Relaxed structures from a DFT study of SiF2I adsorbed on Si-terminated TaSi2(10-12)

They can include metastable forms and reference structures, such as a clean host or a free molecule. Learned potentials proposed many of the starting structures, and made any amorphous part.

A slab (F2ISi61Ta27), relaxed in rev-vdW-DF2 with the first 45 atoms held:
91
Lattice="14.3049 0 0 -4.6427 10.6756 0 0 0 22.5" pbc="T T F"
Si 10.787 1.638 6
Si 6.519 2.264 6.038
Si -0.298 5.197 6
Si 9.74 5.822 6.038
Si 2.923 8.755 6
Si -1.344 9.381 6.038
Si 13.721 0.529 6.488
Si 2.636 4.087 6.488
Si 5.857 7.646 6.488
Ta 8.317 0.564 6.88
Si 4.068 1.101 6.86
Ta 11.538 4.123 6.88
Si 7.289 4.66 6.86
Ta 0.454 7.681 6.88
Si 10.509 8.218 6.86
Ta 0.257 3.004 7.31
Ta 3.478 6.563 7.31
Ta 6.698 10.121 7.31
Ta 1.67 0.107 7.74
Ta 4.891 3.665 7.74
Ta 8.112 7.224 7.74
Si 9.069 3.049 7.759
Si -2.015 6.607 7.759
Si 1.205 10.166 7.759
Si 12.182 1.921 8.132
Si 1.098 5.48 8.132
Si 4.319 9.038 8.132
Si 6.761 2.045 8.581
Si 2.493 2.671 8.62
Si 9.981 5.604 8.581
Si 5.714 6.229 8.62
Si -1.103 9.162 8.581
Si 8.935 9.788 8.62
Si 9.695 0.936 9.069
Si -1.389 4.494 9.069
Si 1.831 8.053 9.069
Si 0.042 1.508 9.442
Si 3.263 5.067 9.442
Si 6.483 8.625 9.442
Ta 4.291 0.971 9.461
Ta 7.512 4.53 9.461
Ta 10.733 8.088 9.461
Ta 10.536 3.411 9.891
Ta -0.548 6.97 9.891
Ta 2.672 10.528 9.891
Ta 11.952 0.511 10.308
Si 5.039 3.436 10.313
Ta 0.865 4.071 10.302
Si 8.293 7.011 10.335
Ta 4.076 7.636 10.295
Si -2.819 10.558 10.311
Si 8.176 2.327 10.698
Si 11.39 5.898 10.721
Si 0.306 9.444 10.693
Si 12.781 3.081 11.166
Si 5.894 5.998 11.185
Si 1.693 6.639 11.166
Si 4.906 10.197 11.174
Si 2.707 2.46 11.262
Si 9.144 9.558 11.256
Si 5.645 1.36 11.718
Si 8.877 4.938 11.736
Si -2.224 8.48 11.709
Ta 0.292 1.403 12.023
Ta 3.504 4.966 12.022
Ta 6.703 8.516 12.015
Si 10.409 1.894 12.188
Si -0.668 5.467 12.191
Si 2.534 9.035 12.202
Ta 3.323 0.232 12.391
Ta 6.538 3.796 12.393
Ta 9.746 7.362 12.499
Ta 7.907 0.895 12.836
Ta 0.048 8.027 12.835
Si 1.136 3.822 12.942
Ta 11.16 4.444 12.879
Si 4.342 7.364 12.934
Si 12.203 0.204 12.962
Si 4.155 2.663 13.249
Si 7.238 6.243 13.205
Si -3.703 9.824 13.232
Si 12.742 2.551 13.542
Si 8.841 3.25 13.537
Si 1.69 6.21 13.57
Si -2.159 6.869 13.588
Si 4.863 9.726 13.58
Si 0.999 10.427 13.619
Si 10.887 4.783 15.409
I 9.175 6.892 15.521
F 10.149 3.747 16.408
F -2.255 5.347 16.38

A slab (F2ISi61Ta27), relaxed in rev-vdW-DF2 with the first 45 atoms held:
91
Lattice="14.3049 0 0 -4.6427 10.6756 0 0 0 22.5" pbc="T T F"
Si 10.787 1.638 6
Si 6.519 2.264 6.038
Si -0.298 5.197 6
Si 9.74 5.822 6.038
Si 2.923 8.755 6
Si -1.344 9.381 6.038
Si 13.721 0.529 6.488
Si 2.636 4.087 6.488
Si 5.857 7.646 6.488
Ta 8.317 0.564 6.88
Si 4.068 1.101 6.86
Ta 11.538 4.123 6.88
Si 7.289 4.66 6.86
Ta 0.454 7.681 6.88
Si 10.509 8.218 6.86
Ta 0.257 3.004 7.31
Ta 3.478 6.563 7.31
Ta 6.698 10.121 7.31
Ta 1.67 0.107 7.74
Ta 4.891 3.665 7.74
Ta 8.112 7.224 7.74
Si 9.069 3.049 7.759
Si -2.015 6.607 7.759
Si 1.205 10.166 7.759
Si 12.182 1.921 8.132
Si 1.098 5.48 8.132
Si 4.319 9.038 8.132
Si 6.761 2.045 8.581
Si 2.493 2.671 8.62
Si 9.981 5.604 8.581
Si 5.714 6.229 8.62
Si -1.103 9.162 8.581
Si 8.935 9.788 8.62
Si 9.695 0.936 9.069
Si -1.389 4.494 9.069
Si 1.831 8.053 9.069
Si 0.042 1.508 9.442
Si 3.263 5.067 9.442
Si 6.483 8.625 9.442
Ta 4.291 0.971 9.461
Ta 7.512 4.53 9.461
Ta 10.733 8.088 9.461
Ta 10.536 3.411 9.891
Ta -0.548 6.97 9.891
Ta 2.672 10.528 9.891
Ta 11.951 0.518 10.304
Si 5.042 3.442 10.309
Ta 0.863 4.073 10.302
Si 8.27 7.011 10.312
Ta 4.085 7.638 10.294
Si -2.82 10.559 10.316
Si 8.181 2.335 10.696
Si 11.399 5.885 10.697
Si 0.314 9.441 10.698
Si 4.932 10.221 11.142
Si 12.776 3.086 11.18
Si 5.921 6.021 11.247
Si 1.691 6.637 11.174
Si 2.7 2.458 11.256
Si 9.144 9.582 11.263
Si 5.664 1.367 11.715
Si 8.878 4.94 11.686
Si -2.212 8.48 11.716
Ta 0.286 1.411 12.028
Ta 3.505 4.959 12.023
Ta 6.721 8.527 12.028
Si 10.405 1.934 12.213
Si -0.681 5.484 12.214
Si 2.545 9.018 12.217
Ta 3.333 0.234 12.387
Ta 6.545 3.802 12.371
Ta 9.768 7.354 12.386
Ta 11.128 4.479 12.843
Ta 0.054 8.027 12.844
Si 12.208 0.271 12.949
Ta 7.949 0.918 12.875
Si 1.127 3.816 12.945
Si 4.35 7.329 12.903
Si 4.152 2.663 13.236
Si 7.377 6.22 13.236
Si -3.713 9.786 13.244
Si 12.758 2.649 13.585
Si 8.854 3.36 13.601
Si 1.671 6.191 13.579
Si -2.22 6.877 13.622
Si 4.866 9.635 13.579
Si 0.997 10.418 13.587
Si 8.445 0.98 15.388
F 9.781 1.649 16.01
I 4.579 9.149 16.237
F 7.343 1.296 16.517

A slab (F2ISi61Ta27), relaxed in rev-vdW-DF2 with the first 45 atoms held:
91
Lattice="14.3049 0 0 -4.6427 10.6756 0 0 0 22.5" pbc="T T F"
Si 10.787 1.638 6
Si 6.519 2.264 6.038
Si -0.298 5.197 6
Si 9.74 5.822 6.038
Si 2.923 8.755 6
Si -1.344 9.381 6.038
Si 13.721 0.529 6.488
Si 2.636 4.087 6.488
Si 5.857 7.646 6.488
Ta 8.317 0.564 6.88
Si 4.068 1.101 6.86
Ta 11.538 4.123 6.88
Si 7.289 4.66 6.86
Ta 0.454 7.681 6.88
Si 10.509 8.218 6.86
Ta 0.257 3.004 7.31
Ta 3.478 6.563 7.31
Ta 6.698 10.121 7.31
Ta 1.67 0.107 7.74
Ta 4.891 3.665 7.74
Ta 8.112 7.224 7.74
Si 9.069 3.049 7.759
Si -2.015 6.607 7.759
Si 1.205 10.166 7.759
Si 12.182 1.921 8.132
Si 1.098 5.48 8.132
Si 4.319 9.038 8.132
Si 6.761 2.045 8.581
Si 2.493 2.671 8.62
Si 9.981 5.604 8.581
Si 5.714 6.229 8.62
Si -1.103 9.162 8.581
Si 8.935 9.788 8.62
Si 9.695 0.936 9.069
Si -1.389 4.494 9.069
Si 1.831 8.053 9.069
Si 0.042 1.508 9.442
Si 3.263 5.067 9.442
Si 6.483 8.625 9.442
Ta 4.291 0.971 9.461
Ta 7.512 4.53 9.461
Ta 10.733 8.088 9.461
Ta 10.536 3.411 9.891
Ta -0.548 6.97 9.891
Ta 2.672 10.528 9.891
Ta 11.95 0.516 10.302
Si 5.047 3.443 10.309
Ta 0.863 4.071 10.299
Si 8.274 7.007 10.309
Ta 4.088 7.631 10.305
Si -2.818 10.559 10.316
Si 8.181 2.336 10.694
Si 11.397 5.884 10.695
Si 0.318 9.444 10.7
Si 4.921 10.197 11.146
Si 2.704 2.455 11.249
Si 12.778 3.082 11.174
Si 1.692 6.632 11.18
Si 5.918 6.024 11.262
Si 9.147 9.582 11.264
Si 5.663 1.379 11.7
Si 8.878 4.934 11.699
Si -2.213 8.476 11.709
Ta 0.29 1.409 12.027
Ta 3.511 4.964 12.021
Ta 6.733 8.525 12.026
Si 10.407 1.926 12.209
Si -0.681 5.472 12.21
Si 2.534 9.032 12.212
Ta 3.341 0.233 12.392
Ta 6.551 3.802 12.374
Ta 9.768 7.352 12.383
Ta 11.132 4.471 12.842
Ta 0.042 8.007 12.823
Si 12.215 0.274 12.94
Ta 7.931 0.926 12.871
Si 1.139 3.805 12.941
Si 4.327 7.368 12.958
Si 4.146 2.666 13.232
Si 7.378 6.224 13.238
Si -3.692 9.78 13.244
Si 4.922 9.741 13.523
Si 12.771 2.655 13.579
Si 8.881 3.333 13.612
Si 1.659 6.168 13.586
Si -2.225 6.871 13.616
Si 0.988 10.373 13.61
Si 7.557 1.136 15.414
F 6.567 2.274 15.995
I 1.619 9.708 16.365
F 8.792 1.166 16.454

A slab (F2ISi61Ta27), relaxed in rev-vdW-DF2 with the first 45 atoms held:
91
Lattice="14.3049 0 0 -4.6427 10.6756 0 0 0 22.5" pbc="T T F"
Si 10.787 1.638 6
Si 6.519 2.264 6.038
Si -0.298 5.197 6
Si 9.74 5.822 6.038
Si 2.923 8.755 6
Si -1.344 9.381 6.038
Si 13.721 0.529 6.488
Si 2.636 4.087 6.488
Si 5.857 7.646 6.488
Ta 8.317 0.564 6.88
Si 4.068 1.101 6.86
Ta 11.538 4.123 6.88
Si 7.289 4.66 6.86
Ta 0.454 7.681 6.88
Si 10.509 8.218 6.86
Ta 0.257 3.004 7.31
Ta 3.478 6.563 7.31
Ta 6.698 10.121 7.31
Ta 1.67 0.107 7.74
Ta 4.891 3.665 7.74
Ta 8.112 7.224 7.74
Si 9.069 3.049 7.759
Si -2.015 6.607 7.759
Si 1.205 10.166 7.759
Si 12.182 1.921 8.132
Si 1.098 5.48 8.132
Si 4.319 9.038 8.132
Si 6.761 2.045 8.581
Si 2.493 2.671 8.62
Si 9.981 5.604 8.581
Si 5.714 6.229 8.62
Si -1.103 9.162 8.581
Si 8.935 9.788 8.62
Si 9.695 0.936 9.069
Si -1.389 4.494 9.069
Si 1.831 8.053 9.069
Si 0.042 1.508 9.442
Si 3.263 5.067 9.442
Si 6.483 8.625 9.442
Ta 4.291 0.971 9.461
Ta 7.512 4.53 9.461
Ta 10.733 8.088 9.461
Ta 10.536 3.411 9.891
Ta -0.548 6.97 9.891
Ta 2.672 10.528 9.891
Ta 11.949 0.519 10.293
Si 5.047 3.444 10.314
Ta 0.866 4.074 10.301
Si 8.267 6.997 10.332
Ta 4.084 7.638 10.301
Si -2.816 10.554 10.317
Si 8.177 2.324 10.696
Si 11.398 5.88 10.704
Si 0.316 9.443 10.698
Si 12.774 3.08 11.168
Si 5.905 6.005 11.231
Si 1.694 6.645 11.172
Si 9.116 9.553 11.248
Si 4.906 10.204 11.177
Si 2.701 2.456 11.26
Si 5.652 1.36 11.712
Si 8.88 4.91 11.707
Si -2.211 8.452 11.724
Ta 0.278 1.415 12.021
Ta 3.505 4.967 12.023
Ta 6.707 8.532 12.029
Si 10.402 1.917 12.202
Si -0.66 5.467 12.199
Si 2.546 9.04 12.208
Ta 3.333 0.227 12.393
Ta 6.55 3.788 12.395
Ta 9.768 7.338 12.47
Ta 7.912 0.917 12.843
Ta 11.136 4.464 12.85
Ta 0.056 8.032 12.843
Si 12.192 0.254 12.937
Si 1.135 3.829 12.944
Si 4.352 7.396 12.943
Si 4.154 2.669 13.243
Si 7.347 6.218 13.223
Si -3.704 9.834 13.174
Si 12.771 2.64 13.575
Si 8.874 3.297 13.62
Si 1.697 6.212 13.577
Si -2.155 6.835 13.615
Si 4.913 9.776 13.597
Si 1.013 10.432 13.619
Si 9.443 7.428 15.097
F 9.47 6.019 15.898
F 10.454 8.319 16.005
I 7.188 8.364 15.984
